Relaxed structures from a DFT study of an O vacancy near the interface of orthorhombic Hf0.5Zr0.5O2(100) on amorphous SiO2

They can include metastable forms and reference structures, such as a clean host or a free molecule. Learned potentials proposed many of the starting structures, and made any amorphous part.

A reaction's end (H2Hf25O174Si37Zr25), relaxed in HSE06:
263
Lattice="11.3069 0 0 0.0483 11.343 0 0 0 25.8547" pbc="T T T"
O 9.695 7.959 0.006
O 11.215 10.238 0.047
O 6.755 1.051 0.142
O 2.886 5.997 0.123
O 9.319 1.862 0.264
O 0.365 6.773 0.297
O 4.956 7.651 0.253
O 7.273 8.845 0.284
O 4.915 4.138 0.398
O 2.458 10.925 0.384
Zr 2.409 1.821 0.967
Zr 9.118 4.105 0.95
Hf 1.107 4.973 0.97
Hf 3.558 9.298 1.086
Zr 11.291 8.574 1.201
Hf 5.914 2.772 1.346
Zr 4.636 5.836 1.297
Zr 6.83 10.698 1.288
Hf 10.457 0.585 1.439
Hf 8.226 7.377 1.404
O 4.241 1.611 1.791
O 10.91 3.703 1.849
O 8.786 10.734 1.753
O 6.58 6.195 1.874
O 1.854 8.449 1.892
O 7.674 3.317 2.422
O 5.318 10.078 2.417
O 0.917 1.075 2.466
O 2.004 3.384 2.456
O 3.164 5.568 2.629
O 8.875 5.596 2.596
O 9.899 7.916 2.56
O 6.471 1.018 2.732
O 4.142 7.902 2.678
O 11.018 10.214 2.695
O 0.684 6.147 2.935
O 5.275 4.043 2.995
O 7.485 8.662 2.98
O 3.006 10.734 3.034
O 9.778 1.623 3.099
Zr 4.588 0.503 3.624
Zr 0.239 2.833 3.624
Zr 2.405 7.314 3.627
Zr 7.041 5.106 3.655
Zr 9.252 9.677 3.731
Hf 7.937 1.801 4.022
Hf 3.413 4.066 4.015
Hf 10.287 6.287 4.028
Hf 5.643 8.577 3.975
Hf 1.244 10.864 3.99
O 3.491 1.98 4.467
O 10.336 4.232 4.536
O 5.821 6.519 4.485
O 1.25 8.782 4.516
O 8.087 11.093 4.522
O 0.493 1.268 5.037
O 5.049 10.33 5.028
O 7.286 3.547 5.059
O 2.742 5.8 5.112
O 9.561 8.079 5.062
O 1.667 3.537 5.244
O 8.462 5.81 5.237
O 6.172 1.283 5.323
O 3.941 8.062 5.282
O 10.711 10.36 5.283
O 4.671 4.254 5.712
O 0.175 6.522 5.724
O 6.957 8.811 5.678
O 2.459 11.081 5.721
O 9.159 2.014 5.757
Zr 2.281 1.785 6.29
Zr 9.089 4.068 6.31
Zr 4.553 6.324 6.294
Zr 0.053 8.617 6.289
Zr 6.829 10.877 6.289
Hf 10.343 0.614 6.622
Hf 8.104 7.415 6.608
Hf 3.616 9.66 6.623
Hf 5.836 2.866 6.664
Hf 1.336 5.121 6.669
O 6.405 6.234 7.131
O 4.101 1.748 7.184
O 10.915 3.978 7.197
O 1.891 8.549 7.152
O 8.662 10.818 7.154
O 0.8 1.131 7.62
O 5.37 10.224 7.64
O 7.601 3.427 7.732
O 3.111 5.653 7.693
O 9.873 7.947 7.656
O 8.756 5.677 7.868
O 4.228 7.965 7.887
O 11.01 10.22 7.859
O 6.474 1.164 7.952
O 1.95 3.391 7.959
O 7.495 8.554 8.334
O 9.743 1.743 8.427
O 5.223 3.957 8.426
O 0.727 6.265 8.358
O 3.024 10.816 8.38
Zr 6.919 5.207 8.93
Zr 2.461 7.417 8.907
Zr 9.186 9.751 8.903
Zr 4.7 0.634 8.953
Zr 0.161 2.855 8.969
Hf 10.185 6.418 9.209
Hf 1.185 10.834 9.192
Hf 7.894 1.895 9.34
Hf 5.673 8.676 9.279
Hf 3.397 4.028 9.358
O 5.666 6.582 9.697
O 1.178 8.778 9.684
O 8.106 11.227 9.84
O 10.331 4.335 9.89
O 3.49 1.962 9.967
O 0.611 1.224 10.161
O 9.578 8.16 10.249
O 5.136 10.446 10.215
O 2.702 5.809 10.268
O 8.409 5.954 10.423
O 10.652 10.426 10.42
O 7.296 3.701 10.458
O 6.128 1.465 10.616
O 3.853 8.183 10.573
O 1.591 3.532 10.681
O 6.928 8.88 10.955
O 9.124 2.156 11.122
O 4.631 4.281 11.056
O 11.286 6.529 11.059
O 2.273 10.863 11.164
Zr 9.067 4.244 11.514
Zr 4.418 6.388 11.459
Zr 0.083 8.672 11.461
Zr 2.173 1.581 11.558
Zr 6.698 10.924 11.608
Hf 10.007 0.445 11.829
Hf 1.167 5.212 11.935
Hf 8.201 7.551 11.851
Hf 5.901 3.05 12.093
O 6.35 6.32 12.173
O 1.763 8.258 12.324
Hf 3.311 9.487 12.335
O 8.454 10.817 12.402
O 0.375 1.449 12.718
O 10.815 3.881 12.71
O 2.937 5.839 12.843
O 9.873 8.165 12.91
O 3.544 1.102 12.963
O 8.756 5.783 12.986
O 10.985 10.315 13.002
O 6.163 1.255 13.13
O 5.131 10.41 13.065
O 4.6 7.707 13.21
O 7.508 3.738 13.301
O 1.893 3.309 13.357
O 4.587 3.494 13.59
Si 6.083 7.181 13.587
O 7.269 8.224 13.562
H 8.472 2.185 13.691
Si 0.286 2.779 13.656
Si 4.836 0.532 13.767
O 9.228 1.574 13.773
O 0.769 5.846 13.852
Si 10.311 9.262 14.036
Si 7.829 5.141 14.169
O 2.662 9.885 14.194
Si 3.212 3.571 14.395
Si 2.251 6.163 14.36
H 9.022 1.027 14.541
O 6.48 5.966 14.631
O 0.252 8.723 14.888
O 9.16 9.681 15.099
O 2.942 4.95 15.192
O 2.485 7.489 15.236
Si 1.824 8.979 15.22
O 4.826 0.685 15.398
O 2.975 2.41 15.499
O 8.733 5.042 15.508
O 0.376 0.433 15.93
Si 11.254 1.998 15.9
O 9.67 1.944 16.347
Si 4.206 1.854 16.372
O 9.456 7.459 16.465
O 5.22 3.122 16.561
Si 9.168 9.051 16.61
Si 9.43 5.871 16.733
O 1.718 9.671 16.708
O 0.714 2.904 17.006
O 10.882 5.216 17.016
Si 0.492 10.652 17.122
O 10.39 9.837 17.346
O 7.625 3.068 17.434
O 7.738 9.255 17.387
Si 8.952 2.254 17.773
Si 6.15 3.56 17.81
O 3.742 1.433 17.874
Si 11.271 3.963 17.979
O 8.695 5.605 18.132
O 6.173 5.141 18.189
O 0.664 0.166 18.488
O 8.557 0.902 18.548
O 9.992 3.169 18.606
Si 7.086 8.988 18.875
Si 7.393 5.862 19.021
O 5.644 2.715 19.088
O 0.872 4.41 19.211
O 7.361 7.448 19.235
O 5.485 9.093 19.213
Si 4.3 1.858 19.356
O 1.419 6.938 19.671
O 7.808 10.066 19.839
O 0.748 9.431 19.896
Si 8.588 0.101 19.953
Si 0.376 10.98 19.985
O 4.684 0.515 20.136
Si 1.278 5.471 20.335
O 3.364 2.69 20.4
O 10.138 11.11 20.357
O 7.518 5.167 20.465
O 3.161 8.742 20.541
Si 1.614 8.275 20.557
Si 4.765 8.822 20.662
O 2.713 5.117 20.95
O 1.125 0.429 21.125
O 8.01 1.044 21.111
O 5.152 4.364 21.256
O 5.298 7.472 21.379
Si 3.635 3.918 21.459
O 0.247 5.553 21.59
Si 4.744 0.187 21.725
Si 6.65 4.667 21.73
O 5.172 9.973 21.73
O 0.964 8.014 22.025
O 7.326 3.32 22.278
O 3.341 0.421 22.436
Si 7.311 1.72 22.374
O 5.816 1.125 22.478
Si 1.762 0.643 22.582
Si 0.453 6.656 22.777
O 6.55 5.794 22.887
Si 5.519 7.043 22.927
O 3.402 3.668 23.049
O 1.439 2.119 23.163
O 8.121 1.394 23.746
O 4.129 6.709 23.658
O 10.414 6.725 23.667
O 1.265 10.915 23.681
O 1.649 6.3 23.784
O 6.209 8.24 23.787
Si 2.534 2.849 24.154
Si 2.85 6.967 24.654
O 3.329 1.742 24.999
O 2.693 8.486 25.176
Si 7.947 1.887 25.258
Si 10.209 6.422 25.268
Si 5.892 8.682 25.288
Si 1.153 11.083 25.27
O 1.876 3.573 25.506
O 10.698 4.786 25.543
O 7.46 3.385 25.631
O 5.221 10.104 25.666
O 0.595 1.202 25.791
O 8.658 5.877 25.831

A reaction's end (H2Hf25O174Si37Zr25), relaxed in HSE06:
263
Lattice="11.3069 0 0 0.0483 11.343 0 0 0 25.8547" pbc="T T T"
O 9.691 7.973 0.014
O 6.756 1.044 0.142
O 11.2 10.246 0.059
O 2.886 5.984 0.185
O 4.952 7.634 0.246
O 9.322 1.859 0.251
O 0.345 6.771 0.326
O 7.268 8.84 0.258
O 4.93 4.142 0.387
O 2.456 10.91 0.385
Zr 9.111 4.107 0.941
Zr 2.411 1.826 0.97
Hf 1.092 4.961 0.958
Hf 3.559 9.278 1.063
Zr 11.289 8.585 1.212
Hf 5.922 2.773 1.339
Zr 4.652 5.822 1.321
Zr 6.832 10.685 1.282
Hf 10.457 0.599 1.442
Hf 8.227 7.392 1.406
O 4.244 1.626 1.786
O 10.903 3.698 1.837
O 8.786 10.746 1.752
O 6.59 6.213 1.874
O 1.853 8.459 1.891
O 7.679 3.328 2.409
O 2.009 3.409 2.44
O 5.31 10.095 2.404
O 0.922 1.094 2.463
O 8.882 5.609 2.585
O 9.897 7.932 2.566
O 6.475 1.025 2.733
O 3.198 5.591 2.673
O 4.143 7.925 2.669
O 11.021 10.232 2.696
O 0.697 6.151 2.934
O 5.285 4.061 2.979
O 7.479 8.701 2.955
O 3.008 10.762 3.038
O 9.781 1.634 3.098
Zr 4.588 0.52 3.616
Zr 0.245 2.856 3.621
Zr 2.41 7.332 3.625
Zr 7.05 5.126 3.651
Zr 9.256 9.702 3.729
Hf 7.941 1.819 4.019
Hf 3.425 4.086 4.027
Hf 10.296 6.305 4.02
Hf 5.643 8.603 3.966
Hf 1.249 10.889 3.989
O 3.51 2.003 4.469
O 10.337 4.252 4.515
O 5.831 6.549 4.471
O 1.25 8.807 4.506
O 8.1 11.116 4.532
O 0.502 1.295 5.027
O 7.293 3.569 5.045
O 5.059 10.358 5.026
O 2.747 5.829 5.125
O 9.563 8.105 5.057
O 1.678 3.562 5.23
O 8.468 5.836 5.222
O 6.187 1.306 5.338
O 3.947 8.094 5.268
O 10.71 10.388 5.277
O 9.167 2.043 5.748
O 4.689 4.284 5.704
O 0.183 6.551 5.709
O 6.963 8.843 5.662
O 2.469 11.113 5.717
Zr 2.292 1.816 6.289
Zr 9.094 4.096 6.299
Zr 4.562 6.362 6.287
Zr 0.063 8.645 6.275
Zr 6.843 10.903 6.292
Hf 10.353 0.649 6.614
Hf 8.108 7.444 6.596
Hf 3.64 9.702 6.613
Hf 5.847 2.896 6.665
Hf 1.355 5.156 6.66
O 6.407 6.269 7.112
O 1.91 8.595 7.128
O 4.113 1.786 7.202
O 10.933 4.01 7.154
O 8.662 10.873 7.186
O 0.809 1.162 7.595
O 9.878 7.983 7.643
O 5.387 10.27 7.649
O 7.613 3.461 7.708
O 3.135 5.69 7.693
O 8.742 5.726 7.846
O 11.018 10.245 7.833
O 1.968 3.426 7.944
O 4.256 8.016 7.869
O 6.503 1.189 7.981
O 0.741 6.302 8.33
O 7.506 8.614 8.314
O 9.763 1.786 8.415
O 5.234 3.988 8.413
O 3.051 10.863 8.375
Zr 0.146 2.929 8.947
Zr 6.917 5.25 8.92
Zr 2.484 7.48 8.877
Zr 9.211 9.764 8.888
Zr 4.722 0.68 8.969
Hf 10.192 6.443 9.183
Hf 1.205 10.871 9.158
Hf 7.92 1.96 9.346
Hf 5.689 8.745 9.288
Hf 3.407 4.077 9.355
O 1.198 8.814 9.648
O 5.701 6.662 9.684
O 10.252 4.385 9.769
O 8.299 11.31 9.995
O 0.645 1.283 10.108
O 3.551 1.996 10.069
O 2.731 5.888 10.245
O 9.58 8.192 10.24
O 5.163 10.512 10.237
O 7.28 3.734 10.392
O 8.404 5.997 10.433
O 10.7 10.423 10.371
O 3.876 8.268 10.543
O 6.19 1.484 10.614
O 1.662 3.592 10.633
O 7.018 8.996 10.942
O 4.665 4.399 11.02
O 0.027 6.618 10.972
O 9.128 2.241 11.133
O 2.195 10.882 11.125
Zr 4.437 6.491 11.442
Zr 0.116 8.709 11.435
Zr 9.002 4.298 11.52
Zr 2.116 1.59 11.553
Hf 9.909 0.426 11.681
Zr 6.707 10.991 11.678
Hf 1.248 5.332 11.815
Hf 8.217 7.592 11.85
Hf 5.813 3.07 12.053
O 10.948 4.087 12.233
O 6.36 6.478 12.154
O 1.799 8.292 12.305
Hf 3.292 9.594 12.39
O 0.16 1.51 12.611
O 8.399 11.161 12.636
O 3.022 5.827 12.844
O 9.9 8.173 12.897
O 3.351 0.817 13.009
O 8.726 5.806 13.034
O 10.927 10.339 12.966
O 5.989 1.299 13.1
O 5.177 10.389 13.099
O 7.25 3.895 13.22
O 4.579 7.822 13.176
Si 11.3 2.943 13.333
O 1.672 3.248 13.389
O 4.301 3.302 13.44
O 7.282 8.348 13.542
Si 6.07 7.335 13.567
Si 4.75 0.495 13.781
O 0.79 5.856 13.756
O 9.844 3.075 14.045
Si 10.345 9.261 14.04
Si 7.695 5.195 14.151
Si 2.266 6.091 14.32
O 2.704 9.828 14.295
Si 3.022 3.447 14.379
O 6.399 6.109 14.612
H 9.529 2.57 14.806
H 0.454 2.163 14.947
O 0.309 8.712 14.859
O 2.844 4.835 15.172
O 2.529 7.379 15.23
O 9.225 9.566 15.172
Si 1.874 8.86 15.26
O 4.771 0.651 15.407
O 2.865 2.315 15.528
O 8.497 4.985 15.546
O 0.423 0.092 16.109
Si 0.046 1.63 16.245
O 9.72 1.723 16.405
Si 4.138 1.806 16.375
O 9.506 7.272 16.443
O 5.13 3.094 16.542
Si 9.205 8.857 16.639
Si 9.372 5.691 16.715
O 1.775 9.36 16.829
O 10.766 4.864 16.91
O 0.708 2.603 17.34
O 7.574 2.905 17.305
Si 0.545 10.303 17.281
O 7.774 9.071 17.415
O 10.428 9.536 17.48
Si 8.856 2.076 17.759
Si 6.133 3.469 17.754
O 3.715 1.365 17.883
Si 11.141 3.774 18.065
O 6.22 5.038 18.155
O 8.741 5.5 18.183
O 8.406 0.742 18.525
O 0.783 11.239 18.586
O 9.84 2.99 18.659
Si 7.094 8.852 18.894
Si 7.412 5.74 19.038
O 5.646 2.638 19.051
O 5.489 8.995 19.201
Si 4.301 1.79 19.35
O 0.656 4.382 19.277
O 7.342 7.317 19.287
O 1.338 6.879 19.714
O 7.81 9.922 19.877
Si 8.507 0.004 19.964
O 4.703 0.462 20.147
Si 0.319 10.879 20.093
O 0.582 9.31 20.151
O 10.081 11.137 20.349
O 3.359 2.62 20.387
Si 1.182 5.411 20.373
O 3.123 8.705 20.446
O 7.516 5.035 20.476
Si 1.604 8.189 20.624
Si 4.728 8.749 20.632
O 2.636 5.021 20.912
O 7.909 0.958 21.103
O 1.06 0.404 21.171
O 5.106 4.346 21.205
Si 3.602 3.863 21.432
O 5.218 7.399 21.377
Si 4.715 0.111 21.732
Si 6.599 4.594 21.728
O 0.207 5.492 21.667
O 5.116 9.892 21.714
O 1.14 7.879 22.143
O 7.222 3.233 22.299
O 3.305 0.364 22.419
Si 7.257 1.635 22.393
O 5.779 1.01 22.54
Si 1.738 0.617 22.606
O 6.508 5.736 22.87
Si 0.482 6.57 22.856
Si 5.477 6.986 22.925
O 3.403 3.629 23.027
O 1.432 2.1 23.172
O 8.116 1.348 23.744
O 4.097 6.647 23.672
O 10.425 6.745 23.692
O 1.246 10.891 23.701
O 6.18 8.188 23.771
O 1.632 6.149 23.892
Si 2.535 2.832 24.152
Si 2.838 6.911 24.689
O 3.33 1.726 24.996
Si 7.948 1.872 25.25
O 2.673 8.441 25.17
Si 10.2 6.432 25.286
Si 5.884 8.659 25.27
Si 1.145 11.079 25.287
O 1.881 3.564 25.498
O 10.688 4.788 25.534
O 7.465 3.375 25.611
O 5.211 10.083 25.642
O 0.599 1.204 25.795
O 8.651 5.887 25.83
